Relaxed structures from a DFT study of Al at the coincidence interface of Cu(111) with two sheets of graphene

They can include metastable forms and reference structures, such as a clean host or a free molecule. Learned potentials proposed many of the starting structures, and made any amorphous part.

A slab (AlC52Cu84), relaxed in r2SCAN+rVV10 with the first 38 atoms held:
137
Lattice="7.5521 4.3602 0 -7.5521 4.3602 0 0 0 31.86" pbc="T T F"
C -0.976 0.972 9.832
C 1.734 1.643 9.83
C 3.09 1.979 9.83
C -0.589 2.314 9.825
C 0.766 2.649 9.824
C -2.912 2.985 9.829
C -1.557 3.321 9.824
C 3.477 3.32 9.829
C -5.236 3.655 9.83
C 4.833 3.656 9.832
C -3.881 3.991 9.83
C 1.154 3.991 9.818
C 2.509 4.326 9.824
C -6.204 4.662 9.83
C -1.17 4.662 9.818
C 0.186 4.997 9.815
C 5.22 4.997 9.832
C -3.493 5.333 9.83
C -2.138 5.668 9.824
C 2.897 5.668 9.825
C 4.252 6.003 9.832
C 0.573 6.339 9.818
C 1.929 6.674 9.824
C -1.75 7.01 9.825
C -0.395 7.345 9.824
C -0.008 8.686 9.829
Cu -1.072 1.363 13.087
Cu 1.446 1.365 13.088
Cu -4.851 3.544 13.088
Cu -2.331 3.541 13.09
Cu 0.188 3.544 13.093
Cu 2.705 3.545 13.09
Cu 5.219 3.543 13.087
Cu -3.59 5.722 13.088
Cu -1.074 5.722 13.093
Cu 1.443 5.726 13.093
Cu 3.962 5.725 13.087
Cu 0.183 7.905 13.09
Al -0.307 7.424 4.423
C 0.089 0.073 6.503
C 0.478 1.415 6.489
C 1.831 1.744 6.486
C -1.85 2.081 6.484
C -0.495 2.415 6.485
C -4.171 2.748 6.483
C -2.819 3.084 6.481
C 2.217 3.084 6.483
C 3.569 3.421 6.486
C -5.133 3.756 6.487
C -0.107 3.753 6.484
C 1.248 4.088 6.485
C 6.278 4.098 6.501
C -2.432 4.425 6.483
C -1.08 4.753 6.487
C 3.958 4.763 6.485
C -4.753 5.097 6.484
C 5.309 5.104 6.489
C -3.401 5.431 6.485
C 1.641 5.425 6.489
C 2.992 5.766 6.485
C -0.691 6.095 6.5
C 0.672 6.431 6.502
C -3.02 6.773 6.489
C -1.666 7.108 6.504
C 1.064 7.781 6.5
Cu 0.185 0.637 15.126
Cu -3.592 2.817 15.126
Cu -1.074 2.816 15.128
Cu 1.445 2.817 15.128
Cu 3.962 2.816 15.126
Cu -4.85 4.997 15.126
Cu -2.333 4.996 15.128
Cu 0.185 4.997 15.13
Cu 2.703 4.997 15.127
Cu 5.22 4.997 15.125
Cu -1.074 7.177 15.128
Cu 1.443 7.178 15.128
Cu -2.328 2.093 17.177
Cu 0.19 2.093 17.178
Cu 2.708 2.093 17.178
Cu -6.104 4.274 17.178
Cu -3.586 4.273 17.178
Cu -1.069 4.273 17.179
Cu 1.449 4.273 17.178
Cu 3.966 4.273 17.177
Cu 6.483 4.274 17.177
Cu -2.327 6.453 17.178
Cu 0.19 6.454 17.179
Cu 2.707 6.453 17.178
Cu -1.07 1.366 19.234
Cu 1.448 1.366 19.235
Cu -4.846 3.546 19.235
Cu -2.328 3.546 19.235
Cu 0.189 3.546 19.235
Cu 2.707 3.546 19.235
Cu 5.224 3.546 19.234
Cu -3.587 5.726 19.235
Cu -1.069 5.726 19.235
Cu 1.448 5.726 19.235
Cu 3.965 5.726 19.234
Cu 0.189 7.906 19.235
Cu 0.189 0.639 21.292
Cu -3.587 2.819 21.292
Cu -1.069 2.819 21.292
Cu 1.448 2.819 21.292
Cu 3.966 2.819 21.292
Cu -4.845 4.999 21.292
Cu -2.328 4.999 21.292
Cu 0.189 4.999 21.292
Cu 2.707 4.999 21.292
Cu 5.224 4.999 21.292
Cu -1.069 7.18 21.292
Cu 1.448 7.18 21.292
Cu -2.323 2.095 23.343
Cu 0.194 2.095 23.343
Cu 2.712 2.095 23.343
Cu -6.099 4.276 23.343
Cu -3.582 4.276 23.343
Cu -1.064 4.276 23.343
Cu 1.453 4.276 23.343
Cu 3.97 4.276 23.343
Cu 6.488 4.276 23.343
Cu -2.323 6.456 23.343
Cu 0.194 6.456 23.343
Cu 2.712 6.456 23.343
Cu -1.065 1.368 25.382
Cu 1.452 1.368 25.382
Cu -4.842 3.548 25.382
Cu -2.324 3.548 25.382
Cu 0.193 3.548 25.382
Cu 2.711 3.548 25.382
Cu 5.228 3.548 25.382
Cu -3.583 5.728 25.382
Cu -1.065 5.728 25.382
Cu 1.452 5.728 25.382
Cu 3.969 5.728 25.382
Cu 0.193 7.909 25.382

A slab (C52Cu84), relaxed in r2SCAN+rVV10 with the first 38 atoms held:
136
Lattice="7.5521 4.3602 0 -7.5521 4.3602 0 0 0 31.86" pbc="T T F"
C -0.976 0.972 9.832
C 1.734 1.643 9.83
C 3.09 1.979 9.83
C -0.589 2.314 9.825
C 0.766 2.649 9.824
C -2.912 2.985 9.829
C -1.557 3.321 9.824
C 3.477 3.32 9.829
C -5.236 3.655 9.83
C 4.833 3.656 9.832
C -3.881 3.991 9.83
C 1.154 3.991 9.818
C 2.509 4.326 9.824
C -6.204 4.662 9.83
C -1.17 4.662 9.818
C 0.186 4.997 9.815
C 5.22 4.997 9.832
C -3.493 5.333 9.83
C -2.138 5.668 9.824
C 2.897 5.668 9.825
C 4.252 6.003 9.832
C 0.573 6.339 9.818
C 1.929 6.674 9.824
C -1.75 7.01 9.825
C -0.395 7.345 9.824
C -0.008 8.686 9.829
Cu -1.072 1.363 13.087
Cu 1.446 1.365 13.088
Cu -4.851 3.544 13.088
Cu -2.331 3.541 13.09
Cu 0.188 3.544 13.093
Cu 2.705 3.545 13.09
Cu 5.219 3.543 13.087
Cu -3.59 5.722 13.088
Cu -1.074 5.722 13.093
Cu 1.443 5.726 13.093
Cu 3.962 5.725 13.087
Cu 0.183 7.905 13.09
C 0.389 1.308 6.464
C 1.744 1.643 6.464
C -1.935 1.979 6.465
C -0.58 2.314 6.463
C -4.259 2.649 6.465
C -2.903 2.985 6.465
C 2.131 2.985 6.463
C 3.487 3.32 6.464
C -5.227 3.656 6.465
C -0.192 3.656 6.462
C 1.163 3.991 6.461
C 6.198 3.991 6.465
C -2.516 4.326 6.464
C -1.161 4.662 6.462
C 3.874 4.662 6.464
C -4.84 4.997 6.465
C 5.23 4.997 6.465
C -3.484 5.333 6.465
C 1.55 5.333 6.462
C 2.906 5.668 6.464
C -0.773 6.003 6.463
C 0.582 6.339 6.463
C -3.097 6.674 6.465
C -1.741 7.01 6.465
C 0.97 7.68 6.465
C 0.001 8.687 6.465
Cu 0.186 0.638 15.126
Cu -3.591 2.817 15.126
Cu -1.073 2.817 15.127
Cu 1.445 2.817 15.127
Cu 3.962 2.817 15.126
Cu -4.849 4.997 15.126
Cu -2.332 4.997 15.127
Cu 0.185 4.997 15.129
Cu 2.703 4.998 15.127
Cu 5.22 4.997 15.124
Cu -1.074 7.178 15.127
Cu 1.444 7.179 15.127
Cu -2.327 2.094 17.176
Cu 0.191 2.094 17.177
Cu 2.709 2.094 17.177
Cu -6.103 4.275 17.177
Cu -3.586 4.274 17.177
Cu -1.068 4.274 17.178
Cu 1.45 4.274 17.178
Cu 3.967 4.274 17.176
Cu 6.484 4.274 17.176
Cu -2.327 6.454 17.177
Cu 0.191 6.454 17.178
Cu 2.708 6.454 17.177
Cu -1.069 1.367 19.234
Cu 1.449 1.367 19.234
Cu -4.845 3.547 19.234
Cu -2.327 3.547 19.234
Cu 0.19 3.547 19.234
Cu 2.708 3.547 19.234
Cu 5.225 3.547 19.233
Cu -3.586 5.727 19.234
Cu -1.069 5.727 19.234
Cu 1.449 5.727 19.234
Cu 3.966 5.727 19.233
Cu 0.19 7.908 19.234
Cu 0.19 0.641 21.291
Cu -3.586 2.82 21.291
Cu -1.068 2.82 21.291
Cu 1.449 2.821 21.291
Cu 3.966 2.82 21.291
Cu -4.844 5.001 21.291
Cu -2.327 5 21.291
Cu 0.19 5.001 21.291
Cu 2.708 5 21.291
Cu 5.225 5.001 21.291
Cu -1.068 7.181 21.291
Cu 1.449 7.181 21.291
Cu -2.322 2.097 23.342
Cu 0.195 2.097 23.343
Cu 2.713 2.097 23.343
Cu -6.098 4.277 23.342
Cu -3.581 4.277 23.342
Cu -1.063 4.277 23.343
Cu 1.454 4.277 23.343
Cu 3.971 4.277 23.342
Cu 6.489 4.277 23.342
Cu -2.322 6.457 23.342
Cu 0.195 6.457 23.343
Cu 2.713 6.457 23.342
Cu -1.064 1.37 25.381
Cu 1.453 1.37 25.381
Cu -4.84 3.55 25.381
Cu -2.323 3.55 25.381
Cu 0.194 3.55 25.38
Cu 2.712 3.55 25.381
Cu 5.229 3.55 25.381
Cu -3.582 5.73 25.381
Cu -1.064 5.73 25.381
Cu 1.453 5.73 25.381
Cu 3.97 5.73 25.381
Cu 0.194 7.91 25.381
